Relaxed structures: GaSb/In0.125Al0.6875Ga0.1875As0.0625Sb0.9375 on GaSb(001)

Each layer is strained to the substrate's lattice, and an alloy is one quasirandom cell.

Bulk In0.125Al0.6875Ga0.1875As0.0625Sb0.9375, strained in its (001) plane (11 Al, 1 As, 3 Ga, 2 In and 15 Sb atoms), relaxed in r2SCAN+rVV10:
32
Lattice="8.6394 0 0 0 8.6394 0 0 0 12.452" pbc="T T T"
Al 4.332 4.333 0.799
Ga 8.63 4.317 0.828
Al 4.332 8.624 0.807
In 8.628 8.634 0.832
Sb 2.255 0.023 2.447
Sb 2.171 4.302 2.359
Sb 6.47 4.311 2.375
Sb 6.382 0.016 2.466
Al 2.173 6.461 3.919
Al 6.468 6.461 3.913
Ga 2.252 2.184 3.984
Al 6.364 2.185 4.004
Sb 0.004 2.169 5.447
Sb 8.629 6.474 5.44
As 4.311 2.171 5.452
Sb 4.331 6.466 5.458
Al 4.333 0.1 6.892
Al 4.333 4.216 6.885
Ga 8.63 4.324 6.981
Al 8.628 8.636 6.988
Sb 2.188 4.381 8.431
Sb 6.458 0.019 8.531
Sb 6.454 4.302 8.498
Sb 2.185 8.574 8.46
In 2.175 2.174 10.098
Al 6.467 2.178 10.09
Al 2.189 6.461 10.07
Al 6.453 6.463 10.068
Sb 0.002 6.389 11.609
Sb 4.407 2.158 11.748
Sb 8.557 2.245 11.684
Sb 4.32 6.478 11.671

A superlattice of the two layers (16 Al, 2 As, 29 Ga, 3 In and 46 Sb atoms), relaxed in r2SCAN:
96
Lattice="8.6394 0 0 0 8.6394 0 0 0 37.0057" pbc="T T T"
Ga 4.314 0.111 0.683
Ga 4.313 4.21 0.729
Ga 0.007 0.016 0.764
Ga 0.008 4.307 0.772
Sb 2.18 0.03 2.265
Sb 6.462 0.03 2.253
Sb 2.171 4.293 2.285
Sb 6.469 4.293 2.271
Ga 2.158 2.157 3.831
Ga 6.482 2.157 3.822
Ga 2.186 6.486 3.776
Ga 6.453 6.485 3.766
Sb 8.638 2.158 5.35
Sb 4.322 6.482 5.337
Sb 8.637 6.483 5.289
Sb 4.322 2.16 5.351
Ga 4.321 4.323 6.874
Ga 8.638 4.334 6.855
Ga 4.321 8.638 6.873
Ga 8.638 8.627 6.854
Sb 2.155 4.326 8.398
Sb 6.484 4.326 8.4
Sb 2.153 8.636 8.392
Sb 6.486 8.636 8.394
Ga 2.152 2.156 9.925
Ga 6.486 2.156 9.926
Ga 2.155 6.485 9.93
Ga 6.484 6.485 9.93
Sb 4.32 6.493 11.449
Sb 4.319 2.147 11.452
Sb 8.638 2.158 11.468
Sb 8.639 6.483 11.466
Ga 4.32 4.324 12.952
Ga 8.638 4.322 12.996
Ga 4.32 8.635 13.009
Ga 8.638 8.638 13.004
Sb 2.179 4.329 14.496
Sb 6.459 4.327 14.5
Sb 2.154 8.631 14.54
Sb 6.484 8.631 14.545
Ga 2.178 2.18 16.028
Ga 6.46 2.18 16.036
Ga 2.161 6.459 16.066
Ga 6.473 6.458 16.073
Sb 0.003 2.244 17.522
Sb 4.314 2.16 17.59
Sb 0.001 6.39 17.6
Sb 4.312 6.479 17.615
In 0.005 0.037 19.198
Al 4.312 0.011 19.155
Ga 0.006 4.274 19.191
Al 4.314 4.309 19.15
Sb 2.174 4.29 20.737
Sb 6.465 4.28 20.714
Sb 2.26 0.031 20.824
Sb 6.375 0.039 20.802
Al 6.465 6.458 22.228
Al 2.174 6.46 22.28
Ga 2.258 2.183 22.369
Al 6.359 2.182 22.372
Sb -0.001 2.167 23.812
As 4.318 2.17 23.829
Sb 4.344 6.464 23.802
Sb 8.617 6.474 23.78
Al 4.337 4.222 25.247
Al 4.339 0.092 25.252
Ga 8.627 4.328 25.334
Al 8.625 8.629 25.342
Sb 2.186 4.383 26.787
Sb 2.185 8.569 26.812
Sb 6.461 0.017 26.891
Sb 6.457 4.304 26.86
Al 6.468 2.177 28.449
Al 2.188 6.461 28.427
Al 6.455 6.463 28.427
In 2.174 2.17 28.457
Sb 8.554 2.24 30.048
Sb 0.002 6.393 29.967
Sb 4.32 6.478 30.026
Sb 4.41 2.158 30.11
Al 4.337 4.338 31.611
Ga 8.63 4.32 31.637
Al 4.337 8.619 31.617
In 8.624 8.628 31.656
Sb 2.174 4.303 33.164
Sb 6.472 4.323 33.195
Sb 2.263 0.024 33.257
Sb 6.374 0.004 33.293
Al 2.177 6.461 34.724
Ga 2.267 2.187 34.793
Al 6.355 2.188 34.809
Al 6.464 6.458 34.763
Sb 0.006 2.165 36.23
As 4.31 2.187 36.257
Sb 0.011 6.478 36.265
Sb 4.31 6.455 36.294
